Relaxed surfaces of InSc3O6 (Pcca)

Miller indices refer to the conventional cell with roughly a = 9.9 Å, b = 9.9 Å, c = 9.9 Å. A slab's termination, or an adsorbate's site, needn't be the most stable one. Unless it was free, the lattice is the bulk crystal's, which may come from another functional.

A (011) slab with OH added as an adsorbate (1 H, 16 In, 97 O and 48 Sc atoms, net moment 1 μB), relaxed in r2SCAN with the first 90 atoms held:
162
Lattice="9.915 0 0 0 14.0347 0 0 0 29.3932" pbc="T T F"
O 6.015 6.999 6.316
O 6.537 3.714 6.387
O 6.332 13.869 6.431
O 8.569 10.343 6.489
O 5.86 10.402 6.527
In 7.176 11.945 6.549
Sc 7.122 8.715 6.601
Sc 6.995 1.797 6.651
O 8.601 7.307 6.677
Sc 7.395 5.619 6.769
O 8.612 1.683 7.746
O 3.672 5.33 7.923
O 3.683 8.655 7.898
Sc 5.076 3.932 8.035
O 9.109 5.06 8.049
Sc 4.856 7.067 8.03
Sc 9.863 10.703 8.008
O 8.444 12.558 8.089
O 5.8 1.883 8.241
Sc 9.839 7.123 8.222
O 4.162 12.089 8.194
In 5.023 13.903 8.228
O 0.838 8.937 8.315
Sc 4.886 10.209 8.337
O 1.291 1.662 8.379
O 1.231 12.252 8.441
In 0.095 14.01 8.382
Sc 9.864 3.257 8.547
O 6.353 5.41 8.524
O 6.374 8.592 8.484
Sc 2.471 8.54 9.544
O 3.532 0.201 9.752
In 7.421 1.486 9.806
O 4.079 3.446 9.754
Sc 2.859 5.305 9.843
O 1.315 6.697 9.78
O 8.524 7.266 9.768
O 8.927 10.48 9.812
Sc 2.803 12.223 9.8
O 1.308 3.849 10.007
Sc 7.831 5.31 9.966
O 4.009 7.071 10.046
O 6.264 10.847 10.036
O 6.265 13.697 9.963
In 2.482 1.977 10.132
O 8.495 3.282 10.058
O 3.516 10.271 10.076
Sc 7.773 12.242 10.066
O 8.966 0.083 10.233
Sc 7.4 9.046 10.194
O 6.288 5.204 11.326
Sc 0.049 7.3 11.402
O 1.4 8.941 11.41
O 1.297 12.2 11.35
Sc 4.918 0.198 11.514
O 6.367 1.886 11.554
O 5.894 8.642 11.593
Sc 4.924 10.535 11.62
O 0.947 1.546 11.671
In 4.943 3.503 11.736
O 9.02 5.439 11.732
Sc 0.026 10.523 11.678
O 3.995 12.426 11.729
In 0.051 3.5 11.757
Sc 4.955 6.805 11.839
O 3.55 5.134 11.865
O 3.646 1.77 12.046
O 8.623 8.859 11.987
O 8.536 12.092 12.009
Sc 0.016 13.754 12.033
Sc 2.481 12.033 13.143
In 7.457 5.024 13.227
O 0.949 6.956 13.223
O 6.351 10.801 13.239
O 3.646 10.221 13.303
O 5.904 13.94 13.324
O 8.634 3.148 13.432
O 1.453 3.683 13.375
Sc 2.144 8.802 13.365
Sc 7.093 8.818 13.392
Sc 2.136 1.699 13.502
Sc 7.101 1.715 13.528
O 6.41 6.834 13.518
O 3.677 7.368 13.461
O 8.604 0.296 13.591
O 0.946 10.612 13.569
O 5.906 3.56 13.671
In 2.5 5.492 13.666
O 1.393 13.751 13.654
Sc 7.438 12.519 13.75
O 8.604 8.754 14.844
O 3.669 1.655 14.909
Sc 4.966 10.789 14.866
O 3.574 12.466 14.882
O 8.511 5.379 15.027
Sc 9.909 3.719 15.055
In 5.002 7.015 15.139
O 4.063 5.062 15.152
In 9.905 7.021 15.162
O 5.902 8.972 15.221
O 8.953 12.134 15.163
Sc 4.985 14.023 15.208
Sc 9.888 14.014 15.25
O 0.942 1.878 15.301
O 1.415 8.639 15.351
Sc 9.883 10.318 15.381
O 6.363 1.571 15.493
Sc 5.011 3.219 15.493
O 6.257 12.357 15.546
O 1.329 5.309 15.561
Sc 2.45 1.482 16.69
O 3.987 10.449 16.656
O 8.491 0.253 16.815
O 3.536 7.216 16.811
In 7.439 8.533 16.757
Sc 2.805 12.282 16.818
O 1.312 13.72 16.843
O 8.959 3.437 16.851
Sc 2.872 5.215 16.921
O 6.258 6.659 16.884
O 1.289 10.871 16.931
O 3.969 0.026 17.084
O 3.575 3.245 17.128
O 6.275 3.803 17.133
Sc 7.821 5.229 17.061
O 9.027 7.073 17.128
O 8.461 10.335 17.13
Sc 7.76 12.325 17.087
In 2.425 9.012 17.156
Sc 7.423 1.974 17.365
Sc 4.89 7.275 18.344
O 1.434 1.922 18.422
O 1.394 5.107 18.353
O 6.168 12.307 18.44
Sc 9.867 0.302 18.459
O 6.26 8.85 18.503
In 5.035 10.513 18.515
O 5.775 1.552 18.611
Sc 4.882 3.404 18.669
O 0.83 8.632 18.684
In 0.025 10.593 18.668
O 9.154 12.48 18.702
O 4.147 5.452 18.84
O 3.499 12.013 18.83
Sc 9.807 3.483 18.85
Sc 0.146 6.636 18.877
Sc 4.877 13.815 18.851
O 8.674 1.836 18.993
O 8.637 5.194 18.96
O 3.627 8.852 19.031
Sc 2.437 4.963 20.109
O 3.651 3.208 20.23
Sc 2.157 1.917 20.305
O 1.03 0.052 20.383
O 1.249 10.657 20.436
In 2.229 12.416 20.414
O 3.438 0.15 20.462
O 1.571 6.763 20.469
Sc 2.176 8.72 20.456
O 1.043 3.552 20.576
O 3.249 9.061 22.013
H 3.531 9.009 22.923

A (011) slab with OH added as an adsorbate (1 H, 16 In, 97 O and 48 Sc atoms, net moment 1 μB), relaxed in r2SCAN with the first 90 atoms held:
162
Lattice="9.915 0 0 0 14.0347 0 0 0 29.3932" pbc="T T F"
O 6.015 6.999 6.316
O 6.537 3.714 6.387
O 6.332 13.869 6.431
O 8.569 10.343 6.489
O 5.86 10.402 6.527
In 7.176 11.945 6.549
Sc 7.122 8.715 6.601
Sc 6.995 1.797 6.651
O 8.601 7.307 6.677
Sc 7.395 5.619 6.769
O 8.612 1.683 7.746
O 3.672 5.33 7.923
O 3.683 8.655 7.898
Sc 5.076 3.932 8.035
O 9.109 5.06 8.049
Sc 4.856 7.067 8.03
Sc 9.863 10.703 8.008
O 8.444 12.558 8.089
O 5.8 1.883 8.241
Sc 9.839 7.123 8.222
O 4.162 12.089 8.194
In 5.023 13.903 8.228
O 0.838 8.937 8.315
Sc 4.886 10.209 8.337
O 1.291 1.662 8.379
O 1.231 12.252 8.441
In 0.095 14.01 8.382
Sc 9.864 3.257 8.547
O 6.353 5.41 8.524
O 6.374 8.592 8.484
Sc 2.471 8.54 9.544
O 3.532 0.201 9.752
In 7.421 1.486 9.806
O 4.079 3.446 9.754
Sc 2.859 5.305 9.843
O 1.315 6.697 9.78
O 8.524 7.266 9.768
O 8.927 10.48 9.812
Sc 2.803 12.223 9.8
O 1.308 3.849 10.007
Sc 7.831 5.31 9.966
O 4.009 7.071 10.046
O 6.264 10.847 10.036
O 6.265 13.697 9.963
In 2.482 1.977 10.132
O 8.495 3.282 10.058
O 3.516 10.271 10.076
Sc 7.773 12.242 10.066
O 8.966 0.083 10.233
Sc 7.4 9.046 10.194
O 6.288 5.204 11.326
Sc 0.049 7.3 11.402
O 1.4 8.941 11.41
O 1.297 12.2 11.35
Sc 4.918 0.198 11.514
O 6.367 1.886 11.554
O 5.894 8.642 11.593
Sc 4.924 10.535 11.62
O 0.947 1.546 11.671
In 4.943 3.503 11.736
O 9.02 5.439 11.732
Sc 0.026 10.523 11.678
O 3.995 12.426 11.729
In 0.051 3.5 11.757
Sc 4.955 6.805 11.839
O 3.55 5.134 11.865
O 3.646 1.77 12.046
O 8.623 8.859 11.987
O 8.536 12.092 12.009
Sc 0.016 13.754 12.033
Sc 2.481 12.033 13.143
In 7.457 5.024 13.227
O 0.949 6.956 13.223
O 6.351 10.801 13.239
O 3.646 10.221 13.303
O 5.904 13.94 13.324
O 8.634 3.148 13.432
O 1.453 3.683 13.375
Sc 2.144 8.802 13.365
Sc 7.093 8.818 13.392
Sc 2.136 1.699 13.502
Sc 7.101 1.715 13.528
O 6.41 6.834 13.518
O 3.677 7.368 13.461
O 8.604 0.296 13.591
O 0.946 10.612 13.569
O 5.906 3.56 13.671
In 2.5 5.492 13.666
O 1.393 13.751 13.654
Sc 7.438 12.519 13.75
O 8.602 8.755 14.841
O 3.664 1.661 14.906
Sc 4.972 10.804 14.86
O 3.581 12.466 14.881
O 8.512 5.385 15.019
Sc 0.002 3.713 15.053
In 5.002 7.011 15.141
O 4.043 5.08 15.171
In 9.897 7.022 15.153
O 5.894 8.972 15.212
O 8.954 12.126 15.169
Sc 4.991 14.029 15.218
O 0.938 1.874 15.298
O 1.413 8.628 15.338
Sc 9.885 14.013 15.273
Sc 9.882 10.318 15.379
O 6.362 1.575 15.478
Sc 4.993 3.219 15.479
O 6.26 12.353 15.547
O 1.319 5.315 15.598
Sc 2.445 1.477 16.697
In 7.408 8.56 16.745
O 4.016 10.443 16.66
O 8.481 0.242 16.83
O 8.985 3.45 16.845
O 3.551 7.233 16.849
Sc 2.819 12.314 16.823
O 6.249 6.669 16.887
O 1.316 10.864 16.916
O 1.312 13.72 16.864
Sc 2.858 5.233 16.962
Sc 7.787 5.204 17.018
O 3.976 0.047 17.079
O 3.556 3.261 17.13
O 6.275 3.804 17.08
O 8.975 7.091 17.114
In 2.481 9.03 17.09
Sc 7.774 12.318 17.105
O 8.506 10.306 17.151
Sc 7.452 1.976 17.34
O 1.425 1.95 18.414
Sc 4.903 7.271 18.374
O 1.429 5.305 18.506
O 6.25 8.856 18.508
In 5.039 10.537 18.53
O 6.196 12.288 18.459
Sc 9.856 0.311 18.554
O 5.826 1.568 18.564
Sc 4.913 3.38 18.64
O 0.939 8.598 18.601
In 0.098 10.622 18.66
O 9.159 12.451 18.695
O 4.209 5.418 18.82
Sc 9.874 6.648 18.836
O 3.492 12.015 18.795
Sc 9.828 3.476 18.875
O 8.576 5.158 18.93
Sc 4.917 13.845 18.877
O 8.668 1.886 18.997
O 3.652 8.867 19.151
O 3.695 3.18 20.212
Sc 2.585 4.862 20.168
Sc 2.175 1.798 20.292
Sc 2.018 8.721 20.297
In 2.232 12.616 20.339
O 0.915 0.125 20.366
O 3.622 0.184 20.398
O 1.418 10.685 20.452
O 1.111 3.55 20.588
O 0.34 7.405 20.806
O 2.632 6.826 21.017
H 0.226 6.913 21.623

A (011) slab with OH added as an adsorbate (1 H, 16 In, 97 O and 48 Sc atoms, net moment 1 μB), relaxed in HSE06+D4 with the first 90 atoms held:
162
Lattice="9.915 0 0 0 14.0347 0 0 0 29.3932" pbc="T T F"
O 6.015 6.999 6.316
O 6.537 3.714 6.387
O 6.332 13.869 6.431
O 8.569 10.343 6.489
O 5.86 10.402 6.527
In 7.176 11.945 6.549
Sc 7.122 8.715 6.601
Sc 6.995 1.797 6.651
O 8.601 7.307 6.677
Sc 7.395 5.619 6.769
O 8.612 1.683 7.746
O 3.672 5.33 7.923
O 3.683 8.655 7.898
Sc 5.076 3.932 8.035
O 9.109 5.06 8.049
Sc 4.856 7.067 8.03
Sc 9.863 10.703 8.008
O 8.444 12.558 8.089
O 5.8 1.883 8.241
Sc 9.839 7.123 8.222
O 4.162 12.089 8.194
In 5.023 13.903 8.228
O 0.838 8.937 8.315
Sc 4.886 10.209 8.337
O 1.291 1.662 8.379
O 1.231 12.252 8.441
In 0.095 14.01 8.382
Sc 9.864 3.257 8.547
O 6.353 5.41 8.524
O 6.374 8.592 8.484
Sc 2.471 8.54 9.544
O 3.532 0.201 9.752
In 7.421 1.486 9.806
O 4.079 3.446 9.754
Sc 2.859 5.305 9.843
O 1.315 6.697 9.78
O 8.524 7.266 9.768
O 8.927 10.48 9.812
Sc 2.803 12.223 9.8
O 1.308 3.849 10.007
Sc 7.831 5.31 9.966
O 4.009 7.071 10.046
O 6.264 10.847 10.036
O 6.265 13.697 9.963
In 2.482 1.977 10.132
O 8.495 3.282 10.058
O 3.516 10.271 10.076
Sc 7.773 12.242 10.066
O 8.966 0.083 10.233
Sc 7.4 9.046 10.194
O 6.288 5.204 11.326
Sc 0.049 7.3 11.402
O 1.4 8.941 11.41
O 1.297 12.2 11.35
Sc 4.918 0.198 11.514
O 6.367 1.886 11.554
O 5.894 8.642 11.593
Sc 4.924 10.535 11.62
O 0.947 1.546 11.671
In 4.943 3.503 11.736
O 9.02 5.439 11.732
Sc 0.026 10.523 11.678
O 3.995 12.426 11.729
In 0.051 3.5 11.757
Sc 4.955 6.805 11.839
O 3.55 5.134 11.865
O 3.646 1.77 12.046
O 8.623 8.859 11.987
O 8.536 12.092 12.009
Sc 0.016 13.754 12.033
Sc 2.481 12.033 13.143
In 7.457 5.024 13.227
O 0.949 6.956 13.223
O 6.351 10.801 13.239
O 3.646 10.221 13.303
O 5.904 13.94 13.324
O 8.634 3.148 13.432
O 1.453 3.683 13.375
Sc 2.144 8.802 13.365
Sc 7.093 8.818 13.392
Sc 2.136 1.699 13.502
Sc 7.101 1.715 13.528
O 6.41 6.834 13.518
O 3.677 7.368 13.461
O 8.604 0.296 13.591
O 0.946 10.612 13.569
O 5.906 3.56 13.671
In 2.5 5.492 13.666
O 1.393 13.751 13.654
Sc 7.438 12.519 13.75
O 8.605 8.743 14.804
Sc 4.987 10.798 14.836
O 3.662 1.653 14.894
O 3.579 12.449 14.867
Sc 9.912 3.719 15.029
O 8.518 5.377 14.995
In 5.009 7.003 15.115
In 9.898 7.01 15.128
O 8.956 12.143 15.138
O 4.049 5.076 15.15
O 5.891 8.971 15.188
Sc 4.983 14.022 15.19
Sc 9.885 14.016 15.227
O 0.937 1.877 15.275
O 1.39 8.631 15.271
Sc 9.875 10.326 15.361
O 6.346 1.568 15.473
Sc 4.988 3.226 15.471
O 1.324 5.316 15.535
O 6.265 12.359 15.53
O 4.029 10.447 16.645
Sc 2.438 1.487 16.656
In 7.442 8.521 16.678
O 8.484 0.23 16.803
O 8.931 3.434 16.795
O 6.269 6.656 16.844
O 3.584 7.263 16.8
Sc 2.765 12.277 16.772
O 1.309 13.728 16.81
Sc 2.832 5.253 16.916
In 2.501 9.05 16.936
O 1.279 10.851 16.89
O 3.946 0.015 17.035
Sc 7.805 5.221 17.001
O 8.45 10.323 17.032
O 3.539 3.267 17.088
O 6.255 3.798 17.094
O 9.015 7.079 17.063
Sc 7.803 12.301 17.061
Sc 7.408 1.972 17.33
O 1.345 5.178 18.322
Sc 4.927 7.272 18.314
Sc 9.848 0.29 18.409
O 1.394 1.925 18.355
O 1.181 8.52 18.426
O 6.31 8.857 18.432
O 6.184 12.305 18.415
In 5.077 10.516 18.484
O 5.735 1.554 18.554
Sc 4.849 3.413 18.613
O 9.285 12.382 18.641
In 9.8 10.352 18.69
Sc 9.781 3.517 18.773
O 4.123 5.473 18.782
O 3.502 12.001 18.755
Sc 4.858 13.814 18.774
O 8.668 1.841 18.928
O 8.586 5.205 18.884
Sc 9.864 6.785 18.886
O 3.861 8.831 19.274
H 7.902 8.68 19.536
O 8.867 8.619 19.618
Sc 2.373 4.991 20.026
Sc 2.122 8.659 20.143
Sc 2.122 1.946 20.219
O 3.603 3.244 20.155
In 2.09 12.403 20.176
O 1.024 0.08 20.345
O 3.353 0.166 20.316
O 1.344 10.553 20.402
O 1.003 3.569 20.496
O 1.587 6.807 20.5

A (011) slab (16 In, 96 O and 48 Sc atoms), relaxed in HSE06+D4 with the first 90 atoms held:
160
Lattice="9.915 0 0 0 14.0347 0 0 0 29.3932" pbc="T T F"
O 6.015 6.999 6.316
O 6.537 3.714 6.387
O 6.332 13.869 6.431
O 8.569 10.343 6.489
O 5.86 10.402 6.527
In 7.176 11.945 6.549
Sc 7.122 8.715 6.601
Sc 6.995 1.797 6.651
O 8.601 7.307 6.677
Sc 7.395 5.619 6.769
O 8.612 1.683 7.746
O 3.672 5.33 7.923
O 3.683 8.655 7.898
Sc 5.076 3.932 8.035
O 9.109 5.06 8.049
Sc 4.856 7.067 8.03
Sc 9.863 10.703 8.008
O 8.444 12.558 8.089
O 5.8 1.883 8.241
Sc 9.839 7.123 8.222
O 4.162 12.089 8.194
In 5.023 13.903 8.228
O 0.838 8.937 8.315
Sc 4.886 10.209 8.337
O 1.291 1.662 8.379
O 1.231 12.252 8.441
In 0.095 14.01 8.382
Sc 9.864 3.257 8.547
O 6.353 5.41 8.524
O 6.374 8.592 8.484
Sc 2.471 8.54 9.544
O 3.532 0.201 9.752
In 7.421 1.486 9.806
O 4.079 3.446 9.754
Sc 2.859 5.305 9.843
O 1.315 6.697 9.78
O 8.524 7.266 9.768
O 8.927 10.48 9.812
Sc 2.803 12.223 9.8
O 1.308 3.849 10.007
Sc 7.831 5.31 9.966
O 4.009 7.071 10.046
O 6.264 10.847 10.036
O 6.265 13.697 9.963
In 2.482 1.977 10.132
O 8.495 3.282 10.058
O 3.516 10.271 10.076
Sc 7.773 12.242 10.066
O 8.966 0.083 10.233
Sc 7.4 9.046 10.194
O 6.288 5.204 11.326
Sc 0.049 7.3 11.402
O 1.4 8.941 11.41
O 1.297 12.2 11.35
Sc 4.918 0.198 11.514
O 6.367 1.886 11.554
O 5.894 8.642 11.593
Sc 4.924 10.535 11.62
O 0.947 1.546 11.671
In 4.943 3.503 11.736
O 9.02 5.439 11.732
Sc 0.026 10.523 11.678
O 3.995 12.426 11.729
In 0.051 3.5 11.757
Sc 4.955 6.805 11.839
O 3.55 5.134 11.865
O 3.646 1.77 12.046
O 8.623 8.859 11.987
O 8.536 12.092 12.009
Sc 0.016 13.754 12.033
Sc 2.481 12.033 13.143
In 7.457 5.024 13.227
O 0.949 6.956 13.223
O 6.351 10.801 13.239
O 3.646 10.221 13.303
O 5.904 13.94 13.324
O 8.634 3.148 13.432
O 1.453 3.683 13.375
Sc 2.144 8.802 13.365
Sc 7.093 8.818 13.392
Sc 2.136 1.699 13.502
Sc 7.101 1.715 13.528
O 6.41 6.834 13.518
O 3.677 7.368 13.461
O 8.604 0.296 13.591
O 0.946 10.612 13.569
O 5.906 3.56 13.671
In 2.5 5.492 13.666
O 1.393 13.751 13.654
Sc 7.438 12.519 13.75
O 8.601 8.747 14.821
Sc 4.977 10.799 14.832
O 3.662 1.653 14.883
O 3.588 12.463 14.853
Sc 0.003 3.714 15.028
O 8.517 5.385 15
O 4.063 5.076 15.135
In 5.009 7.017 15.11
In 9.894 7.015 15.128
O 8.948 12.126 15.144
O 5.904 8.974 15.2
Sc 4.98 14.028 15.188
Sc 9.882 14.017 15.246
O 0.938 1.875 15.275
O 1.393 8.631 15.313
Sc 9.866 10.317 15.348
O 6.344 1.577 15.457
Sc 4.997 3.214 15.463
O 1.328 5.32 15.541
O 6.253 12.355 15.518
O 3.996 10.436 16.608
Sc 2.442 1.47 16.656
In 7.437 8.541 16.722
O 8.468 0.249 16.772
O 8.95 3.447 16.795
O 6.263 6.667 16.847
O 3.533 7.24 16.783
Sc 2.806 12.314 16.773
O 1.308 13.709 16.817
Sc 2.878 5.21 16.879
O 1.31 10.86 16.87
O 3.958 0.034 17.033
Sc 7.809 5.213 17.001
In 2.467 9.037 17.026
Sc 7.762 12.331 17.048
O 3.563 3.251 17.076
O 6.27 3.821 17.069
O 9.018 7.074 17.09
O 8.483 10.314 17.098
Sc 7.425 1.979 17.298
O 1.405 1.929 18.341
O 1.397 5.104 18.302
Sc 4.897 7.267 18.281
O 6.227 8.863 18.445
In 5.051 10.551 18.436
O 6.182 12.299 18.397
Sc 9.837 0.313 18.488
O 5.785 1.581 18.509
Sc 4.879 3.392 18.607
O 0.84 8.636 18.57
In 0.069 10.656 18.589
O 9.128 12.465 18.63
O 3.486 11.993 18.733
Sc 9.814 3.45 18.786
O 4.144 5.461 18.773
Sc 0.126 6.582 18.776
Sc 4.904 13.851 18.813
O 8.643 1.868 18.925
O 8.645 5.189 18.898
O 3.648 8.838 19.076
Sc 2.433 4.895 20.042
O 3.634 3.217 20.138
Sc 2.028 8.723 20.147
Sc 2.164 1.806 20.206
In 2.216 12.614 20.247
O 0.913 0.115 20.282
O 3.603 0.178 20.312
O 1.584 6.81 20.414
O 1.381 10.69 20.368
O 1.063 3.516 20.494

A (011) slab with OH added as an adsorbate (1 H, 16 In, 97 O and 48 Sc atoms, net moment 1 μB), relaxed in HSE06+D4 with the first 90 atoms held:
162
Lattice="9.915 0 0 0 14.0347 0 0 0 29.3932" pbc="T T F"
O 6.015 6.999 6.316
O 6.537 3.714 6.387
O 6.332 13.869 6.431
O 8.569 10.343 6.489
O 5.86 10.402 6.527
In 7.176 11.945 6.549
Sc 7.122 8.715 6.601
Sc 6.995 1.797 6.651
O 8.601 7.307 6.677
Sc 7.395 5.619 6.769
O 8.612 1.683 7.746
O 3.672 5.33 7.923
O 3.683 8.655 7.898
Sc 5.076 3.932 8.035
O 9.109 5.06 8.049
Sc 4.856 7.067 8.03
Sc 9.863 10.703 8.008
O 8.444 12.558 8.089
O 5.8 1.883 8.241
Sc 9.839 7.123 8.222
O 4.162 12.089 8.194
In 5.023 13.903 8.228
O 0.838 8.937 8.315
Sc 4.886 10.209 8.337
O 1.291 1.662 8.379
O 1.231 12.252 8.441
In 0.095 14.01 8.382
Sc 9.864 3.257 8.547
O 6.353 5.41 8.524
O 6.374 8.592 8.484
Sc 2.471 8.54 9.544
O 3.532 0.201 9.752
In 7.421 1.486 9.806
O 4.079 3.446 9.754
Sc 2.859 5.305 9.843
O 1.315 6.697 9.78
O 8.524 7.266 9.768
O 8.927 10.48 9.812
Sc 2.803 12.223 9.8
O 1.308 3.849 10.007
Sc 7.831 5.31 9.966
O 4.009 7.071 10.046
O 6.264 10.847 10.036
O 6.265 13.697 9.963
In 2.482 1.977 10.132
O 8.495 3.282 10.058
O 3.516 10.271 10.076
Sc 7.773 12.242 10.066
O 8.966 0.083 10.233
Sc 7.4 9.046 10.194
O 6.288 5.204 11.326
Sc 0.049 7.3 11.402
O 1.4 8.941 11.41
O 1.297 12.2 11.35
Sc 4.918 0.198 11.514
O 6.367 1.886 11.554
O 5.894 8.642 11.593
Sc 4.924 10.535 11.62
O 0.947 1.546 11.671
In 4.943 3.503 11.736
O 9.02 5.439 11.732
Sc 0.026 10.523 11.678
O 3.995 12.426 11.729
In 0.051 3.5 11.757
Sc 4.955 6.805 11.839
O 3.55 5.134 11.865
O 3.646 1.77 12.046
O 8.623 8.859 11.987
O 8.536 12.092 12.009
Sc 0.016 13.754 12.033
Sc 2.481 12.033 13.143
In 7.457 5.024 13.227
O 0.949 6.956 13.223
O 6.351 10.801 13.239
O 3.646 10.221 13.303
O 5.904 13.94 13.324
O 8.634 3.148 13.432
O 1.453 3.683 13.375
Sc 2.144 8.802 13.365
Sc 7.093 8.818 13.392
Sc 2.136 1.699 13.502
Sc 7.101 1.715 13.528
O 6.41 6.834 13.518
O 3.677 7.368 13.461
O 8.604 0.296 13.591
O 0.946 10.612 13.569
O 5.906 3.56 13.671
In 2.5 5.492 13.666
O 1.393 13.751 13.654
Sc 7.438 12.519 13.75
O 8.591 8.752 14.834
O 3.599 12.465 14.834
O 3.667 1.671 14.871
Sc 4.976 10.794 14.863
Sc 0.001 3.716 15.026
O 8.517 5.378 15.004
O 4.064 5.061 15.126
In 5.009 7.012 15.107
In 9.885 7.023 15.133
O 8.945 12.128 15.145
O 5.901 8.968 15.2
Sc 4.985 14.028 15.171
Sc 9.876 14.014 15.229
O 0.937 1.881 15.271
O 1.39 8.632 15.314
Sc 9.86 10.316 15.348
O 6.359 1.575 15.467
Sc 5.005 3.212 15.462
O 1.322 5.318 15.541
O 6.259 12.369 15.522
Sc 2.448 1.486 16.64
O 3.534 7.219 16.747
In 7.407 8.561 16.748
O 4.014 10.456 16.652
Sc 2.785 12.305 16.736
O 8.492 0.243 16.786
O 8.954 3.431 16.807
O 6.265 6.666 16.85
O 1.3 13.729 16.792
Sc 2.877 5.217 16.867
O 1.293 10.862 16.861
O 3.956 0.066 16.989
Sc 7.812 5.216 17.007
In 2.482 9.041 17.02
O 3.568 3.252 17.08
O 6.278 3.809 17.087
O 8.998 7.072 17.093
O 8.469 10.327 17.114
Sc 7.739 12.323 17.07
Sc 7.44 1.961 17.322
O 1.401 5.102 18.3
Sc 4.888 7.278 18.264
Sc 9.9 0.263 18.423
O 1.441 1.903 18.371
O 6.152 12.317 18.402
O 5.778 1.567 18.53
O 6.186 8.882 18.469
Sc 4.888 3.401 18.598
O 0.836 8.612 18.566
In 4.966 10.569 18.649
In 0.061 10.652 18.592
O 3.432 12.109 18.63
O 9.127 12.484 18.655
Sc 4.866 13.829 18.739
Sc 9.824 3.443 18.783
O 4.141 5.462 18.776
Sc 0.128 6.593 18.77
O 8.709 1.81 18.938
O 8.655 5.171 18.898
O 3.587 8.793 18.984
Sc 2.442 4.931 20.03
Sc 2.2 1.875 20.222
O 3.654 3.227 20.154
Sc 2.042 8.717 20.158
O 1.251 13.957 20.298
O 3.534 0.207 20.359
O 1.591 6.798 20.422
O 1.256 10.604 20.364
In 2.5 12.279 20.44
O 1.071 3.525 20.502
O 4.106 10.92 20.928
H 4.699 11.063 21.667
